Relaxed structures: Ca3Ag2Zn2P4

In Ca3Ag2Zn2P4, one Ca atom in 9 (next to 3 Ag, 6 P and 3 Zn) was replaced by Na, Y or La. All runs used one cell of 33 atoms, in which the atoms and the lattice relaxed.

Ca3Ag2Zn2P4 (P-3m1), relaxed in BEEF-vdW (VASP):
{"group": "P-3m1", "cell": {"a": 4.274, "c": 14.59}, "sites": [["Ag", "2d", "1/3", "2/3", 0.1371], ["Ca", "1a", 0, 0, 0], ["Ca", "2c", 0, 0, 0.2722], ["P", "2d", "1/3", "2/3", 0.3907], ["P", "2d", "1/3", "2/3", 0.8648], ["Zn", "2d", "1/3", "2/3", 0.5622]]}

Na substituting for Ca (next to 3 Ag, 6 P and 3 Zn) in Ca3Ag2Zn2P4 (P-3m1), 1 in 9, relaxed in r2SCAN (VASP):
{"group": "P31m", "cell": {"a": 7.249, "c": 14.66}, "sites": [["Ag", "3c", 0, 0.3278, 0.1427], ["Ag", "3c", 0, 0.6666, 0.863], ["Ca", "1a", 0, 0, 0.0023], ["Ca", "1a", 0, 0, 0.7246], ["Ca", "2b", "1/3", "2/3", 0.002], ["Ca", "2b", "1/3", "2/3", 0.2764], ["Ca", "2b", "1/3", "2/3", 0.7246], ["Na", "1a", 0, 0, 0.2756], ["P", "3c", 0, 0.3332, 0.8635], ["P", "3c", 0, 0.3361, 0.3928], ["P", "3c", 0, 0.6622, 0.1308], ["P", "3c", 0, 0.6679, 0.6081], ["Zn", "3c", 0, 0.3366, 0.5601], ["Zn", "3c", 0, 0.6693, 0.4362]]}

Na substituting for Ca (next to 3 Ag, 6 P and 3 Zn) in Ca3Ag2Zn2P4 (P-3m1), 1 in 9, relaxed in PBEsol (VASP):
{"group": "P31m", "cell": {"a": 7.192, "c": 14.476}, "sites": [["Ag", "3c", 0, 0.3283, 0.1431], ["Ag", "3c", 0, 0.6666, 0.8628], ["Ca", "1a", 0, 0, 0.0022], ["Ca", "1a", 0, 0, 0.7249], ["Ca", "2b", "1/3", "2/3", 0.0019], ["Ca", "2b", "1/3", "2/3", 0.2763], ["Ca", "2b", "1/3", "2/3", 0.7249], ["Na", "1a", 0, 0, 0.2755], ["P", "3c", 0, 0.3332, 0.8631], ["P", "3c", 0, 0.336, 0.392], ["P", "3c", 0, 0.6625, 0.1299], ["P", "3c", 0, 0.6677, 0.6091], ["Zn", "3c", 0, 0.3353, 0.5611], ["Zn", "3c", 0, 0.6684, 0.4361]]}

Na substituting for Ca (next to 3 Ag, 6 P and 3 Zn) in Ca3Ag2Zn2P4 (P-3m1), 1 in 9, relaxed in BEEF-vdW (VASP):
{"group": "P31m", "cell": {"a": 7.356, "c": 14.743}, "sites": [["Ag", "3c", 0, 0.3255, 0.1433], ["Ag", "3c", 0, 0.6664, 0.8635], ["Ca", "1a", 0, 0, 0.0019], ["Ca", "1a", 0, 0, 0.7246], ["Ca", "2b", "1/3", "2/3", 0.0025], ["Ca", "2b", "1/3", "2/3", 0.2764], ["Ca", "2b", "1/3", "2/3", 0.7246], ["Na", "1a", 0, 0, 0.2775], ["P", "3c", 0, 0.3331, 0.8627], ["P", "3c", 0, 0.3365, 0.3917], ["P", "3c", 0, 0.6604, 0.1291], ["P", "3c", 0, 0.6678, 0.6092], ["Zn", "3c", 0, 0.3352, 0.5601], ["Zn", "3c", 0, 0.6686, 0.4367]]}

Y substituting for Ca (next to 3 Ag, 6 P and 3 Zn) in Ca3Ag2Zn2P4 (P-3m1), 1 in 9, relaxed in r2SCAN (VASP):
{"group": "P31m", "cell": {"a": 7.312, "c": 14.334}, "sites": [["Ag", "3c", 0, 0.3374, 0.1396], ["Ag", "3c", 0, 0.6669, 0.8607], ["Ca", "1a", 0, 0, 0.7253], ["Ca", "1a", 0, 0, 0.9997], ["Ca", "2b", "1/3", "2/3", 0.275], ["Ca", "2b", "1/3", "2/3", 0.7253], ["Ca", "2b", "1/3", "2/3", 0.9992], ["P", "3c", 0, 0.3285, 0.3907], ["P", "3c", 0, 0.3335, 0.8666], ["P", "3c", 0, 0.6659, 0.6059], ["P", "3c", 0, 0.6708, 0.1403], ["Y", "1a", 0, 0, 0.2739], ["Zn", "3c", 0, 0.3322, 0.5621], ["Zn", "3c", 0, 0.6669, 0.4349]]}

Y substituting for Ca (next to 3 Ag, 6 P and 3 Zn) in Ca3Ag2Zn2P4 (P-3m1), 1 in 9, relaxed in PBEsol (VASP):
{"group": "P31m", "cell": {"a": 7.251, "c": 14.142}, "sites": [["Ag", "3c", 0, 0.3366, 0.1399], ["Ag", "3c", 0, 0.6668, 0.8596], ["Ca", "1a", 0, 0, 0.7249], ["Ca", "1a", 0, 0, 0.9996], ["Ca", "2b", "1/3", "2/3", 0.2751], ["Ca", "2b", "1/3", "2/3", 0.7248], ["Ca", "2b", "1/3", "2/3", 0.9992], ["P", "3c", 0, 0.3288, 0.3901], ["P", "3c", 0, 0.3334, 0.8673], ["P", "3c", 0, 0.6658, 0.6069], ["P", "3c", 0, 0.6701, 0.1405], ["Y", "1a", 0, 0, 0.2739], ["Zn", "3c", 0, 0.3315, 0.5631], ["Zn", "3c", 0, 0.6663, 0.4338]]}

Y substituting for Ca (next to 3 Ag, 6 P and 3 Zn) in Ca3Ag2Zn2P4 (P-3m1), 1 in 9, relaxed in BEEF-vdW (VASP):
{"group": "P31m", "cell": {"a": 7.427, "c": 14.376}, "sites": [["Ag", "3c", 0, 0.3395, 0.1387], ["Ag", "3c", 0, 0.6672, 0.8602], ["Ca", "1a", 0, 0, 0.0003], ["Ca", "1a", 0, 0, 0.7247], ["Ca", "2b", "1/3", "2/3", 0.2756], ["Ca", "2b", "1/3", "2/3", 0.7245], ["Ca", "2b", "1/3", "2/3", 0.9984], ["P", "3c", 0, 0.3272, 0.3888], ["P", "3c", 0, 0.3338, 0.8679], ["P", "3c", 0, 0.6656, 0.6074], ["P", "3c", 0, 0.6727, 0.1419], ["Y", "1a", 0, 0, 0.2727], ["Zn", "3c", 0, 0.3312, 0.5619], ["Zn", "3c", 0, 0.6689, 0.4351]]}

La substituting for Ca (next to 3 Ag, 6 P and 3 Zn) in Ca3Ag2Zn2P4 (P-3m1), 1 in 9, relaxed in r2SCAN (VASP):
{"group": "P31m", "cell": {"a": 7.329, "c": 14.471}, "sites": [["Ag", "3c", 0, 0.3379, 0.1333], ["Ag", "3c", 0, 0.6667, 0.8593], ["Ca", "1a", 0, 0, 0.7258], ["Ca", "1a", 0, 0, 0.9968], ["Ca", "2b", "1/3", "2/3", 0.2742], ["Ca", "2b", "1/3", "2/3", 0.7257], ["Ca", "2b", "1/3", "2/3", 0.9966], ["La", "1a", 0, 0, 0.2743], ["P", "3c", 0, 0.3334, 0.8662], ["P", "3c", 0, 0.3344, 0.3951], ["P", "3c", 0, 0.667, 0.6084], ["P", "3c", 0, 0.6685, 0.1376], ["Zn", "3c", 0, 0.3332, 0.5647], ["Zn", "3c", 0, 0.6645, 0.4386]]}

La substituting for Ca (next to 3 Ag, 6 P and 3 Zn) in Ca3Ag2Zn2P4 (P-3m1), 1 in 9, relaxed in PBEsol (VASP):
{"group": "P31m", "cell": {"a": 7.266, "c": 14.279}, "sites": [["Ag", "3c", 0, 0.3375, 0.1334], ["Ag", "3c", 0, 0.6667, 0.8582], ["Ca", "1a", 0, 0, 0.7256], ["Ca", "1a", 0, 0, 0.9967], ["Ca", "2b", "1/3", "2/3", 0.2742], ["Ca", "2b", "1/3", "2/3", 0.7254], ["Ca", "2b", "1/3", "2/3", 0.9966], ["La", "1a", 0, 0, 0.274], ["P", "3c", 0, 0.3333, 0.8672], ["P", "3c", 0, 0.3342, 0.3944], ["P", "3c", 0, 0.6671, 0.6094], ["P", "3c", 0, 0.6683, 0.1383], ["Zn", "3c", 0, 0.3333, 0.5654], ["Zn", "3c", 0, 0.6644, 0.4374]]}

La substituting for Ca (next to 3 Ag, 6 P and 3 Zn) in Ca3Ag2Zn2P4 (P-3m1), 1 in 9, relaxed in BEEF-vdW (VASP):
{"group": "P31m", "cell": {"a": 7.448, "c": 14.501}, "sites": [["Ag", "3c", 0, 0.3397, 0.1319], ["Ag", "3c", 0, 0.667, 0.8585], ["Ca", "1a", 0, 0, 0.7248], ["Ca", "1a", 0, 0, 0.997], ["Ca", "2b", "1/3", "2/3", 0.2746], ["Ca", "2b", "1/3", "2/3", 0.7246], ["Ca", "2b", "1/3", "2/3", 0.9957], ["La", "1a", 0, 0, 0.274], ["P", "3c", 0, 0.3335, 0.8681], ["P", "3c", 0, 0.3339, 0.393], ["P", "3c", 0, 0.6668, 0.61], ["P", "3c", 0, 0.6704, 0.1401], ["Zn", "3c", 0, 0.3324, 0.5644], ["Zn", "3c", 0, 0.6657, 0.4387]]}
